Relaxed point defects in GaSiSe (R-3m)

Each is one defect in a periodic cell, named by the atoms that it adds and removes. Nearby atoms may have rearranged, and its site needn't be the most stable one. Unless it was free, the lattice is the bulk crystal's, which may come from another functional.

One Ga vacancy (Ga15Se16Si16, charge -1), loosely relaxed in r2SCAN+rVV10:
47
Lattice="1.9006 -9.8757 0 -9.5029 -3.2919 0 0 -4.3892 -11.107" pbc="T T T"
Si 0.003 -6.81 -11.057
Si -5.694 -9.908 -10.768
Si -5.648 -16.589 -10.673
Si -3.87 -13.268 -10.654
Si -7.566 -13.231 -10.708
Si 0.012 -13.244 -10.7
Si -1.942 -9.96 -10.718
Si -3.788 -6.622 -10.747
Ga 0.004 -6.763 -8.595
Ga -5.699 -9.911 -8.369
Ga -3.857 -13.259 -8.268
Ga -0.014 -13.26 -8.32
Ga -7.615 -13.214 -8.321
Ga -1.896 -9.934 -8.331
Ga -7.558 -6.678 -8.292
Ga -3.806 -6.636 -8.346
Se -7.627 -11 -7.256
Se -1.852 -7.725 -7.263
Se 0.01 -4.59 -7.342
Se -3.81 -11.023 -7.208
Se 0.003 -11.045 -7.2
Se -3.815 -4.464 -7.169
Se -5.759 -14.358 -7.145
Se -5.656 -7.76 -7.149
Se -3.783 -12.993 -3.973
Se -7.671 -12.952 -3.881
Se -5.757 -9.752 -3.89
Se -1.906 -9.622 -3.906
Se -3.746 -6.46 -3.899
Se -7.596 -6.442 -3.918
Se -1.891 -3.153 -3.944
Ga -0.052 -10.92 -2.877
Ga -7.567 -4.291 -2.907
Ga -3.73 -4.204 -2.873
Ga -3.799 -10.831 -2.823
Ga -5.754 -7.491 -2.84
Se -0.005 -5.885 -2.849
Ga -7.57 -10.831 -2.614
Ga -1.956 -7.508 -2.611
Si -0.006 -4.747 -0.623
Si -7.597 -4.457 -0.506
Si -3.799 -4.413 -0.463
Si -1.899 -1.145 -0.479
Si -3.811 -11.032 -0.418
Si -5.69 -7.714 -0.432
Si -7.532 -11.059 -0.258
Si -1.966 -7.79 -0.27

One Ga vacancy (Ga15Se16Si16, charge -3), relaxed in r2SCAN+rVV10:
47
Lattice="1.9006 -9.8757 0 -9.5029 -3.2919 0 0 -4.3892 -11.107" pbc="T T T"
Si -7.689 -13.115 -10.754
Si -1.808 -9.829 -10.772
Si 0.006 -6.682 -10.759
Si -5.715 -16.457 -10.689
Si -3.809 -13.159 -10.701
Si 0.005 -13.175 -10.711
Si -5.693 -9.877 -10.718
Si -3.787 -6.593 -10.726
Ga -7.597 -13.189 -8.372
Ga -1.899 -9.891 -8.388
Ga -0.005 -6.601 -8.373
Ga -3.809 -13.189 -8.309
Ga 0.012 -13.177 -8.318
Ga -5.71 -9.904 -8.329
Ga -7.615 -6.603 -8.294
Ga -3.796 -6.609 -8.334
Se -5.687 -14.291 -7.156
Se -7.606 -10.995 -7.197
Se -3.806 -10.995 -7.179
Se -0.001 -10.981 -7.197
Se -5.69 -7.709 -7.178
Se -1.897 -7.707 -7.198
Se -3.792 -4.419 -7.181
Se -0.001 -4.408 -7.159
Se -7.611 -13.177 -3.852
Se -3.831 -13.122 -3.861
Se -1.934 -9.847 -3.865
Se -0.009 -6.564 -3.865
Se -7.597 -6.549 -3.875
Se -3.773 -6.547 -3.853
Se -1.9 -3.276 -3.902
Se -5.731 -9.841 -3.847
Ga -0.024 -11.056 -2.807
Ga -7.703 -10.943 -2.788
Ga -3.817 -10.943 -2.765
Ga -5.759 -7.58 -2.792
Ga -1.82 -7.627 -2.782
Ga -7.6 -4.456 -2.78
Ga -3.73 -4.301 -2.811
Si 0.01 -4.384 -0.722
Si -3.806 -10.972 -0.369
Si -7.604 -10.947 -0.383
Si -5.723 -7.69 -0.389
Si -1.901 -7.667 -0.377
Si -7.616 -4.39 -0.374
Si -3.782 -4.405 -0.404
Si -1.877 -1.104 -0.399

One Ga vacancy (Ga15Se16Si16, charge -2, atomic moments summing to 0.5 μB), loosely relaxed in r2SCAN+rVV10:
47
Lattice="1.9006 -9.8757 0 -9.5029 -3.2919 0 0 -4.3892 -11.107" pbc="T T T"
Si -7.608 -13.184 -10.766
Si -1.896 -9.895 -10.781
Si 0 -6.665 -10.838
Si -5.681 -16.512 -10.663
Si -3.824 -13.202 -10.672
Si 0.006 -13.192 -10.703
Si -5.705 -9.89 -10.737
Si -3.793 -6.603 -10.734
Ga -7.607 -13.195 -8.369
Ga -1.899 -9.908 -8.388
Ga 0.003 -6.623 -8.426
Ga -3.831 -13.225 -8.29
Ga 0.002 -13.217 -8.316
Ga -5.709 -9.9 -8.342
Ga -7.589 -6.627 -8.277
Ga -3.804 -6.617 -8.336
Se -7.615 -11.005 -7.217
Se -3.804 -11.005 -7.207
Se -0.001 -10.996 -7.22
Se -5.675 -7.727 -7.153
Se -1.874 -7.72 -7.23
Se 0.006 -4.452 -7.185
Se -3.806 -4.435 -7.169
Se -5.726 -14.304 -7.148
Se -7.628 -13.116 -3.886
Se -3.819 -13.072 -3.915
Se -5.74 -9.812 -3.856
Se -1.924 -9.775 -3.904
Se -7.594 -6.521 -3.905
Se -3.751 -6.525 -3.87
Se -1.91 -3.225 -3.927
Se 0.004 -6.286 -3.424
Ga -0.036 -11.004 -2.84
Ga -3.813 -10.904 -2.792
Ga -5.748 -7.542 -2.82
Ga -7.578 -4.408 -2.842
Ga -3.738 -4.269 -2.848
Ga -7.653 -10.941 -2.736
Ga -1.855 -7.616 -2.735
Si 0.001 -4.486 -0.585
Si -3.81 -10.992 -0.383
Si -5.689 -7.697 -0.414
Si -1.934 -7.73 -0.353
Si -7.603 -4.401 -0.434
Si -3.813 -4.402 -0.44
Si -1.901 -1.102 -0.432
Si -7.56 -11.017 -0.346

One Si vacancy (Ga16Se16Si15, charge -2), loosely relaxed in r2SCAN+rVV10:
47
Lattice="1.9006 -9.8757 0 -9.5029 -3.2919 0 0 -4.3892 -11.107" pbc="T T T"
Si -0.008 -6.756 -11.094
Si -7.549 -13.221 -10.786
Si 0.013 -13.197 -10.758
Si -5.716 -9.904 -10.807
Si -1.963 -9.95 -10.796
Si -3.781 -6.61 -10.796
Si -5.64 -16.574 -10.725
Si -3.842 -13.258 -10.712
Ga -0.003 -6.722 -8.656
Ga -7.605 -13.209 -8.409
Ga -0.005 -13.235 -8.38
Ga -5.706 -9.914 -8.409
Ga -1.914 -9.926 -8.423
Ga -3.802 -6.624 -8.397
Ga -3.847 -13.25 -8.327
Ga -7.561 -6.661 -8.343
Se 0.011 -4.558 -7.368
Se -7.637 -10.997 -7.309
Se -0.004 -11.024 -7.268
Se -1.858 -7.719 -7.318
Se -5.747 -14.343 -7.192
Se -3.812 -11.024 -7.247
Se -5.656 -7.751 -7.202
Se -3.804 -4.449 -7.218
Se -3.776 -13.009 -4.005
Se -1.907 -9.67 -3.968
Se -7.648 -13.005 -3.935
Se -5.744 -9.773 -3.928
Se -7.576 -6.465 -3.944
Se -3.738 -6.484 -3.943
Se -1.88 -3.187 -3.935
Se 0.006 -6.029 -3.071
Ga -0.046 -10.935 -2.901
Ga -3.795 -10.844 -2.86
Ga -5.731 -7.513 -2.87
Ga -7.557 -4.317 -2.926
Ga -3.737 -4.239 -2.893
Ga -7.598 -10.869 -2.694
Ga -1.906 -7.544 -2.695
Ga -0.008 -4.699 -0.727
Si -3.803 -11.024 -0.455
Si -5.669 -7.715 -0.463
Si -7.608 -4.435 -0.525
Si -3.824 -4.413 -0.486
Si -1.895 -1.099 -0.502
Si -7.512 -11.044 -0.325
Si -1.967 -7.769 -0.339

One Si vacancy (Ga16Se16Si15, charge -4), loosely relaxed in r2SCAN+rVV10:
47
Lattice="1.9006 -9.8757 0 -9.5029 -3.2919 0 0 -4.3892 -11.107" pbc="T T T"
Si -1.801 -9.811 -10.856
Si -0.002 -6.7 -10.856
Si 0.006 -13.157 -10.76
Si -7.707 -13.105 -10.841
Si -5.705 -9.887 -10.775
Si -3.783 -6.596 -10.773
Si -5.703 -16.47 -10.731
Si -3.789 -13.158 -10.739
Ga -7.568 -13.214 -8.472
Ga -1.932 -9.901 -8.488
Ga -0.013 -6.576 -8.482
Ga 0.034 -13.18 -8.366
Ga -5.699 -9.941 -8.389
Ga -3.79 -6.616 -8.385
Ga -3.82 -13.207 -8.34
Ga -7.604 -6.588 -8.33
Se -7.627 -11.004 -7.304
Se -0.009 -10.968 -7.3
Se -1.89 -7.717 -7.285
Se -3.839 -11.04 -7.194
Se -5.683 -7.737 -7.243
Se -3.776 -4.422 -7.234
Se 0.021 -4.367 -7.179
Se -5.646 -14.319 -7.149
Se -1.943 -3.24 -3.951
Se -7.589 -13.184 -3.889
Se -3.835 -13.101 -3.896
Se -5.73 -9.829 -3.879
Se -1.949 -9.831 -3.897
Se 0.006 -6.607 -3.945
Se -7.544 -6.528 -3.944
Se -3.75 -6.55 -3.89
Ga -7.696 -10.951 -2.81
Ga -0.023 -11.03 -2.832
Ga -3.823 -10.929 -2.791
Ga -5.742 -7.567 -2.809
Ga -1.803 -7.616 -2.797
Ga -7.583 -4.457 -2.799
Ga -3.739 -4.301 -2.835
Ga 0.013 -4.389 -1.038
Si -3.805 -10.968 -0.394
Si -7.584 -10.941 -0.406
Si -5.717 -7.711 -0.411
Si -1.903 -7.644 -0.395
Si -7.631 -4.394 -0.397
Si -3.789 -4.416 -0.43
Si -1.87 -1.088 -0.424

One Si vacancy (Ga16Se16Si15, charge -3, atomic moments summing to 0.5 μB), loosely relaxed in r2SCAN+rVV10:
47
Lattice="1.9006 -9.8757 0 -9.5029 -3.2919 0 0 -4.3892 -11.107" pbc="T T T"
Si -0.011 -6.608 -10.87
Si -7.589 -13.182 -10.828
Si 0.008 -13.16 -10.761
Si -5.72 -9.898 -10.78
Si -1.915 -9.879 -10.842
Si -3.784 -6.6 -10.774
Si -5.675 -16.496 -10.731
Si -3.786 -13.189 -10.743
Ga -1.918 -9.899 -8.467
Ga 0.001 -6.598 -8.483
Ga -7.58 -13.205 -8.449
Ga -3.812 -13.22 -8.354
Ga 0.031 -13.195 -8.373
Ga -5.7 -9.925 -8.392
Ga -3.795 -6.62 -8.384
Ga -7.588 -6.611 -8.338
Se -7.619 -11.009 -7.288
Se -0.005 -10.973 -7.298
Se -1.876 -7.715 -7.287
Se -5.679 -14.31 -7.19
Se -3.814 -11.029 -7.231
Se -5.678 -7.736 -7.221
Se -3.779 -4.428 -7.233
Se 0.021 -4.413 -7.212
Se -7.608 -13.146 -3.929
Se -3.835 -13.083 -3.929
Se -5.739 -9.83 -3.909
Se -1.938 -9.807 -3.932
Se -7.587 -6.541 -3.912
Se -3.757 -6.537 -3.917
Se -1.924 -3.237 -3.945
Se 0.005 -6.438 -3.73
Ga -0.025 -11.011 -2.867
Ga -7.589 -4.428 -2.85
Ga -3.746 -4.289 -2.867
Ga -7.681 -10.949 -2.809
Ga -3.824 -10.907 -2.823
Ga -5.737 -7.566 -2.847
Ga -1.826 -7.614 -2.809
Ga 0.004 -4.418 -0.655
Si -3.832 -4.406 -0.462
Si -1.904 -1.07 -0.462
Si -7.555 -11.001 -0.414
Si -3.797 -10.985 -0.418
Si -5.671 -7.709 -0.447
Si -1.918 -7.696 -0.418
Si -7.609 -4.387 -0.449

One Se vacancy (Ga16Se15Si16, charge -2), loosely relaxed in r2SCAN+rVV10:
47
Lattice="1.9006 -9.8757 0 -9.5029 -3.2919 0 0 -4.3892 -11.107" pbc="T T T"
Si -5.68 -16.462 -10.699
Si -7.617 -13.168 -10.683
Si -3.817 -13.163 -10.718
Si -0.052 -13.161 -10.728
Si -5.716 -9.865 -10.71
Si -1.905 -9.855 -10.686
Si -3.789 -6.566 -10.722
Si -0.007 -6.44 -10.616
Ga 0.099 -13.578 -8.315
Ga -3.866 -13.309 -8.317
Ga -7.605 -13.223 -8.274
Ga -5.71 -9.984 -8.296
Ga -1.827 -9.905 -8.278
Ga -7.677 -7.062 -8.291
Ga -3.725 -6.674 -8.309
Ga 0.007 -5.595 -8.297
Se -5.761 -14.52 -7.256
Se 0.033 -11.173 -7.267
Se -7.632 -10.997 -7.262
Se -1.718 -7.599 -7.29
Se -3.776 -11.076 -7.216
Se -5.572 -7.805 -7.178
Se -3.891 -4.488 -7.197
Se -7.609 -13.127 -3.954
Se -3.792 -13.131 -3.954
Se -1.911 -9.812 -3.98
Se -3.838 -6.54 -3.956
Se -5.717 -9.855 -3.915
Se -7.634 -6.576 -3.936
Se -1.888 -3.286 -3.939
Se -0.004 -6.506 -3.834
Ga -3.782 -10.939 -2.799
Ga -0.019 -10.939 -2.835
Ga -5.714 -7.658 -2.788
Ga -1.941 -7.636 -2.792
Ga -7.596 -4.362 -2.823
Ga -3.8 -4.36 -2.79
Ga -7.601 -10.968 -2.74
Ga -0.002 -4.308 -2.675
Si -1.908 -1.07 -0.459
Si -7.616 -10.983 -0.357
Si -3.8 -10.963 -0.406
Si -5.724 -7.673 -0.39
Si -1.928 -7.65 -0.405
Si -7.606 -4.366 -0.444
Si -3.808 -4.377 -0.388
Si -0.005 -4.285 -0.261

One Se vacancy (Ga16Se15Si16, charge -4), loosely relaxed in r2SCAN+rVV10:
47
Lattice="1.9006 -9.8757 0 -9.5029 -3.2919 0 0 -4.3892 -11.107" pbc="T T T"
Si -5.693 -16.442 -10.687
Si -7.61 -13.184 -10.701
Si -3.79 -13.177 -10.736
Si 0.008 -13.174 -10.668
Si -5.722 -9.867 -10.716
Si -1.891 -9.892 -10.726
Si -3.79 -6.568 -10.714
Si -0.01 -6.528 -10.584
Ga -3.817 -13.294 -8.323
Ga -7.593 -13.212 -8.275
Ga -5.741 -9.898 -8.3
Ga -1.876 -9.907 -8.315
Ga -8.126 -6.895 -8.258
Ga -3.805 -6.639 -8.286
Ga 0.546 -13.507 -8.23
Ga -0.021 -5.943 -8.078
Se -3.804 -11.051 -7.272
Se -0.008 -11.038 -7.259
Se -5.732 -7.715 -7.258
Se -3.794 -4.422 -7.27
Se -5.711 -14.351 -7.221
Se -7.592 -11.025 -7.234
Se -1.921 -7.751 -7.228
Se -5.688 -9.835 -3.952
Se -1.858 -9.835 -4.02
Se -3.844 -6.537 -3.974
Se -7.588 -13.137 -3.935
Se -3.796 -13.137 -3.946
Se -7.622 -6.561 -3.931
Se -0.002 -6.535 -3.95
Se -1.892 -3.283 -3.94
Ga -7.59 -10.944 -2.78
Ga -3.746 -10.919 -2.811
Ga 0.007 -10.937 -2.781
Ga -5.708 -7.656 -2.792
Ga -1.915 -7.654 -2.823
Ga -3.802 -4.362 -2.791
Ga -7.601 -4.348 -2.752
Ga 0.004 -4.368 -2.731
Si -7.606 -10.988 -0.416
Si -3.81 -10.984 -0.428
Si -5.709 -7.681 -0.393
Si -1.868 -7.703 -0.424
Si -7.638 -4.366 -0.385
Si -3.803 -4.385 -0.389
Si -1.883 -1.081 -0.406
Si 0.004 -4.321 -0.334

One Se vacancy (Ga16Se15Si16, charge -3, atomic moments summing to 0.5 μB), loosely relaxed in r2SCAN+rVV10:
47
Lattice="1.9006 -9.8757 0 -9.5029 -3.2919 0 0 -4.3892 -11.107" pbc="T T T"
Si -5.662 -16.435 -10.713
Si -7.619 -13.167 -10.682
Si -3.805 -13.166 -10.734
Si -0.049 -13.156 -10.727
Si -5.725 -9.865 -10.709
Si -1.907 -9.868 -10.697
Si -3.788 -6.564 -10.726
Si -0.008 -6.421 -10.545
Ga 0.213 -13.545 -8.313
Ga -3.846 -13.345 -8.33
Ga -7.588 -13.232 -8.268
Ga -5.736 -9.996 -8.294
Ga -1.877 -9.95 -8.283
Ga -7.764 -7.014 -8.318
Ga -3.732 -6.702 -8.309
Ga 0.015 -5.611 -8.157
Se 0.021 -11.154 -7.273
Se -1.803 -7.73 -7.274
Se -5.739 -14.504 -7.248
Se -3.806 -11.123 -7.231
Se -7.613 -11.047 -7.233
Se -5.622 -7.802 -7.219
Se -3.843 -4.493 -7.234
Se -3.792 -13.122 -3.954
Se -1.874 -9.809 -4.034
Se -3.852 -6.529 -3.98
Se -7.599 -13.123 -3.944
Se -5.71 -9.836 -3.934
Se -7.639 -6.562 -3.922
Se -1.89 -3.28 -3.926
Se -0.002 -6.487 -3.849
Ga -7.595 -10.949 -2.751
Ga -3.749 -10.903 -2.831
Ga -0.013 -10.928 -2.815
Ga -5.714 -7.649 -2.789
Ga -1.943 -7.636 -2.826
Ga -3.809 -4.359 -2.788
Ga -7.595 -4.35 -2.79
Ga -0.005 -4.302 -2.652
Si -7.614 -10.978 -0.372
Si -3.786 -10.954 -0.445
Si -5.722 -7.675 -0.39
Si -1.918 -7.657 -0.437
Si -7.621 -4.354 -0.414
Si -3.814 -4.38 -0.385
Si -1.896 -1.068 -0.439
Si -0.009 -4.262 -0.236

One interstitial Ga atom (Ga17Se16Si16, charge -3), loosely relaxed in r2SCAN+rVV10:
49
Lattice="1.9006 -9.8757 0 -9.5029 -3.2919 0 0 -4.3892 -11.107" pbc="T T T"
Si 0.054 -13.121 -10.766
Si -1.914 -9.839 -10.775
Si 0.012 -6.599 -10.774
Si -5.686 -16.349 -10.667
Si -3.739 -13.108 -10.727
Si -5.685 -9.84 -10.714
Si -3.796 -6.543 -10.707
Si -7.587 -13.103 -10.624
Ga -4.221 -13.474 -8.409
Ga 0.138 -13.133 -8.376
Ga -1.977 -10.006 -8.391
Ga 0.012 -6.689 -8.386
Ga -6.82 -13.088 -8.265
Ga -5.664 -9.899 -8.306
Ga -3.734 -6.544 -8.297
Ga -7.381 -6.143 -8.242
Se -0.034 -10.931 -7.403
Se 0.103 -4.504 -7.405
Se -1.877 -7.788 -7.266
Se -3.641 -4.337 -7.318
Se -3.835 -11.091 -7.248
Se -7.564 -10.938 -7.191
Se -5.602 -7.678 -7.172
Se -6.716 -14.766 -6.426
Ga -6.071 -5.127 -5.948
Se -1.897 -9.817 -3.964
Se 0.033 -6.522 -4.019
Se -1.919 -3.208 -4.028
Se -3.843 -13.071 -3.929
Se -5.667 -9.783 -3.937
Se -3.782 -6.515 -3.942
Se -7.625 -13.052 -3.827
Se -7.588 -6.545 -3.819
Ga -3.785 -10.866 -2.768
Ga -0.025 -10.933 -2.794
Ga -1.852 -7.608 -2.829
Ga -0.078 -4.378 -2.811
Ga -3.788 -4.309 -2.836
Ga -7.575 -10.821 -2.75
Ga -5.684 -7.624 -2.728
Ga -7.616 -4.296 -2.712
Si -7.569 -10.868 -0.389
Si -3.781 -10.904 -0.399
Si -5.687 -7.656 -0.37
Si -1.864 -7.641 -0.447
Si 0.023 -4.398 -0.441
Si -3.806 -4.332 -0.44
Si -1.89 -1.068 -0.407
Si -7.592 -4.303 -0.32

One interstitial Si atom (Ga16Se16Si17, charge +4), loosely relaxed in r2SCAN+rVV10:
49
Lattice="1.9006 -9.8757 0 -9.5029 -3.2919 0 0 -4.3892 -11.107" pbc="T T T"
Si -3.79 -13.165 -11.068
Si -5.713 -16.448 -10.696
Si -7.581 -13.182 -10.717
Si -0.016 -13.183 -10.722
Si -5.684 -9.916 -10.696
Si -1.895 -9.909 -10.706
Si -3.793 -6.571 -10.697
Si -0.019 -6.602 -10.655
Ga -3.776 -13.197 -8.762
Ga 0.138 -13.058 -8.323
Ga -7.675 -13.047 -8.311
Ga -5.869 -9.929 -8.281
Ga -1.744 -9.868 -8.287
Ga -7.589 -6.789 -8.285
Ga -3.869 -6.801 -8.296
Ga -0.088 -6.59 -8.258
Se -5.557 -14.229 -7.278
Se -3.793 -11.172 -7.241
Se -3.914 -4.359 -7.246
Se -7.68 -10.973 -7.072
Se 0.079 -10.968 -7.078
Se -5.719 -7.8 -7.067
Se -1.949 -7.738 -7.088
Se -0.029 -4.401 -7.092
Si -3.792 -13.232 -6.019
Se -1.879 -9.861 -3.976
Se -5.709 -9.836 -3.955
Se -3.778 -6.562 -3.96
Se -7.652 -6.533 -3.968
Se 0.071 -6.538 -3.984
Se -7.613 -13.149 -3.902
Se -1.89 -3.282 -3.907
Se -3.798 -13.193 -3.696
Ga -5.734 -7.606 -2.874
Ga -1.808 -7.642 -2.899
Ga -0.022 -10.965 -2.773
Ga -7.586 -10.948 -2.784
Ga -3.793 -10.778 -2.807
Ga 0.021 -4.403 -2.783
Ga -7.786 -4.475 -2.693
Ga -3.614 -4.49 -2.713
Si -5.749 -7.664 -0.486
Si -1.839 -7.662 -0.502
Si -7.611 -10.98 -0.368
Si -3.801 -11.042 -0.43
Si 0.006 -4.395 -0.356
Si -1.891 -1.106 -0.369
Si -7.605 -4.403 -0.283
Si -3.8 -4.392 -0.305

One interstitial Si atom (Ga16Se16Si17, charge -2), relaxed in r2SCAN+rVV10:
49
Lattice="1.9006 -9.8757 0 -9.5029 -3.2919 0 0 -4.3892 -11.107" pbc="T T T"
Si 0.01 -13.262 -10.939
Si -3.769 -6.577 -10.918
Si -0.026 -6.546 -10.856
Si -3.785 -13.135 -10.759
Si -5.715 -9.887 -10.782
Si -1.956 -9.791 -10.792
Si -5.692 -16.448 -10.749
Si -7.505 -13.186 -10.646
Ga 0.06 -13.142 -8.559
Ga -3.758 -6.545 -8.52
Ga -3.737 -13.149 -8.361
Ga -5.676 -9.89 -8.401
Ga -1.883 -9.788 -8.435
Ga -7.586 -6.562 -8.36
Ga 0 -6.536 -8.443
Ga -7.484 -13.169 -8.256
Si 0.021 -10.947 -7.697
Se -3.716 -4.415 -7.364
Se -7.587 -10.899 -7.277
Se -3.785 -10.932 -7.278
Se -5.629 -7.666 -7.346
Se -1.901 -7.597 -7.296
Se 0.02 -4.377 -7.285
Se -5.569 -14.276 -7.168
Se -0.745 -11.616 -5.732
Se -7.508 -13.121 -4.043
Se -3.776 -13.065 -4.031
Se -5.76 -9.838 -4.005
Se -3.868 -6.549 -4.046
Se -7.626 -6.575 -3.921
Se 0.019 -6.621 -3.907
Se -2.07 -9.641 -3.818
Se -1.781 -3.641 -3.721
Ga -0.02 -11.036 -3.223
Ga -5.694 -7.664 -2.861
Ga -3.896 -4.429 -2.862
Ga -7.549 -4.337 -2.865
Ga -7.584 -10.995 -2.818
Ga -3.875 -10.892 -2.824
Ga -1.988 -7.513 -2.736
Ga 0.134 -4.536 -2.625
Si -1.899 -1.134 -0.76
Si -5.691 -7.683 -0.474
Si -7.589 -4.365 -0.467
Si -3.865 -4.393 -0.525
Si -7.588 -10.962 -0.435
Si -3.815 -10.942 -0.444
Si -1.886 -7.613 -0.387
Si 0.074 -4.419 -0.283

One interstitial Si atom (Ga16Se16Si17, charge -4), loosely relaxed in r2SCAN+rVV10:
49
Lattice="1.9006 -9.8757 0 -9.5029 -3.2919 0 0 -4.3892 -11.107" pbc="T T T"
Si -5.663 -16.354 -10.745
Si -7.603 -13.158 -10.665
Si -1.912 -9.903 -10.724
Si -5.666 -9.8 -10.656
Si 0.029 -6.548 -10.732
Si -0.044 -13.135 -10.625
Si -3.802 -6.428 -10.569
Si -2.631 -13.56 -9.19
Ga -4.807 -12.74 -8.575
Ga -2.168 -11.144 -8.634
Ga -7.652 -13.231 -8.27
Ga -5.674 -9.866 -8.255
Ga -0.039 -6.651 -8.327
Ga -7.516 -6.474 -8.318
Ga 0.133 -13.262 -8.204
Ga -3.613 -6.607 -8.161
Se -1.781 -7.897 -7.318
Se -0.121 -11.054 -7.196
Se -7.62 -10.989 -7.217
Se -5.665 -7.588 -7.183
Se 0.203 -4.483 -7.215
Se -6.001 -14.418 -6.914
Se -3.907 -10.776 -6.921
Se -3.457 -4.556 -6.879
Se 0.193 -6.44 -4.104
Se -3.743 -13.222 -4.033
Se -1.819 -9.876 -4.02
Se -7.592 -6.487 -3.969
Se -7.573 -13.083 -3.871
Se -5.639 -9.803 -3.917
Se -3.733 -6.528 -3.902
Se -1.851 -3.222 -3.871
Ga -1.71 -7.615 -3.003
Ga -3.734 -11.009 -2.92
Ga -7.546 -10.854 -2.773
Ga -7.532 -4.335 -2.786
Ga 0.08 -4.34 -2.782
Ga 0.028 -10.899 -2.73
Ga -3.76 -4.353 -2.73
Ga -5.686 -7.603 -2.642
Si -1.758 -7.597 -0.67
Si -3.746 -10.991 -0.562
Si -7.621 -10.94 -0.382
Si 0.001 -4.377 -0.372
Si -7.568 -4.318 -0.378
Si -3.776 -4.284 -0.321
Si -1.892 -1.038 -0.346
Si -3.667 -8.734 -0.216
Si -5.69 -7.633 -0.2

One interstitial Si atom (Ga16Se16Si17, charge +3, atomic moments summing to 0.6 μB), relaxed in r2SCAN+rVV10:
49
Lattice="1.9006 -9.8757 0 -9.5029 -3.2919 0 0 -4.3892 -11.107" pbc="T T T"
Si -3.791 -13.143 -10.999
Si -5.717 -16.457 -10.725
Si -7.598 -13.177 -10.738
Si -0.007 -13.181 -10.73
Si -5.696 -9.904 -10.717
Si -1.861 -9.908 -10.691
Si -3.786 -6.574 -10.705
Si -0.022 -6.613 -10.654
Ga -3.793 -13.177 -8.692
Ga -7.678 -13.098 -8.335
Ga 0.085 -13.106 -8.328
Ga -5.837 -9.915 -8.312
Ga -1.76 -9.877 -8.291
Ga -7.608 -6.751 -8.326
Ga -3.847 -6.751 -8.306
Ga -0.07 -6.616 -8.261
Se -5.623 -14.26 -7.342
Se -3.794 -11.088 -7.293
Se -3.892 -4.373 -7.283
Se -7.652 -10.995 -7.108
Se 0.063 -10.995 -7.091
Se -5.726 -7.771 -7.116
Se -1.943 -7.737 -7.101
Se -0.025 -4.414 -7.131
Si -3.83 -13.205 -5.893
Se -1.881 -9.868 -3.962
Se -5.695 -9.85 -3.956
Se -3.774 -6.557 -3.953
Se -7.625 -6.539 -3.987
Se 0.058 -6.545 -3.993
Se -7.602 -13.151 -3.924
Se -1.903 -3.284 -3.921
Se -3.779 -13.198 -3.473
Ga -5.72 -7.622 -2.867
Ga -1.818 -7.648 -2.883
Ga -0.006 -10.966 -2.782
Ga -7.588 -10.949 -2.801
Ga -3.788 -10.77 -2.755
Ga 0.024 -4.39 -2.817
Ga -7.793 -4.489 -2.688
Ga -3.596 -4.499 -2.67
Si -5.746 -7.666 -0.477
Si -1.843 -7.662 -0.486
Si -7.613 -10.976 -0.394
Si -3.798 -11.009 -0.39
Si 0.006 -4.387 -0.398
Si -1.884 -1.106 -0.378
Si -7.627 -4.41 -0.304
Si -3.775 -4.406 -0.281

One interstitial Si atom (Ga16Se16Si17, charge -1, atomic moments summing to 0.6 μB), relaxed in r2SCAN+rVV10:
49
Lattice="1.9006 -9.8757 0 -9.5029 -3.2919 0 0 -4.3892 -11.107" pbc="T T T"
Si 0.024 -13.229 -10.887
Si -3.788 -13.144 -10.773
Si -5.702 -9.876 -10.805
Si -1.94 -9.804 -10.827
Si -3.788 -6.584 -10.846
Si 0.014 -6.573 -10.798
Si -5.694 -16.458 -10.745
Si -7.505 -13.162 -10.72
Ga 0.02 -13.249 -8.515
Ga -1.946 -9.841 -8.459
Ga -3.762 -13.172 -8.373
Ga -5.713 -9.894 -8.417
Ga -7.606 -6.593 -8.353
Ga -3.778 -6.604 -8.448
Ga 0.011 -6.595 -8.396
Ga -7.479 -13.16 -8.329
Si 0.032 -10.988 -7.821
Se -7.581 -10.95 -7.251
Se -3.831 -10.955 -7.295
Se -5.667 -7.697 -7.302
Se -1.897 -7.672 -7.274
Se -3.755 -4.445 -7.323
Se 0.001 -4.418 -7.262
Se -5.602 -14.291 -7.2
Se -0.769 -11.394 -5.815
Se -7.569 -13.123 -4.012
Se -3.802 -13.08 -4.044
Se -5.722 -9.84 -4.011
Se -7.591 -6.553 -3.973
Se -3.807 -6.533 -4.047
Se 0.02 -6.579 -3.95
Se -1.987 -9.714 -3.759
Se -1.801 -3.439 -3.822
Ga 0.03 -10.985 -2.953
Ga -5.665 -7.646 -2.89
Ga -3.861 -4.374 -2.894
Ga -7.574 -4.339 -2.871
Ga -7.579 -10.959 -2.83
Ga -3.871 -10.932 -2.811
Ga -1.935 -7.506 -2.757
Ga 0.121 -4.452 -2.728
Si -1.882 -1.137 -0.569
Si -5.673 -7.667 -0.507
Si -7.589 -4.369 -0.472
Si -3.843 -4.373 -0.535
Si -7.577 -10.958 -0.44
Si -3.813 -10.956 -0.432
Si -1.883 -7.633 -0.397
Si 0.063 -4.408 -0.362
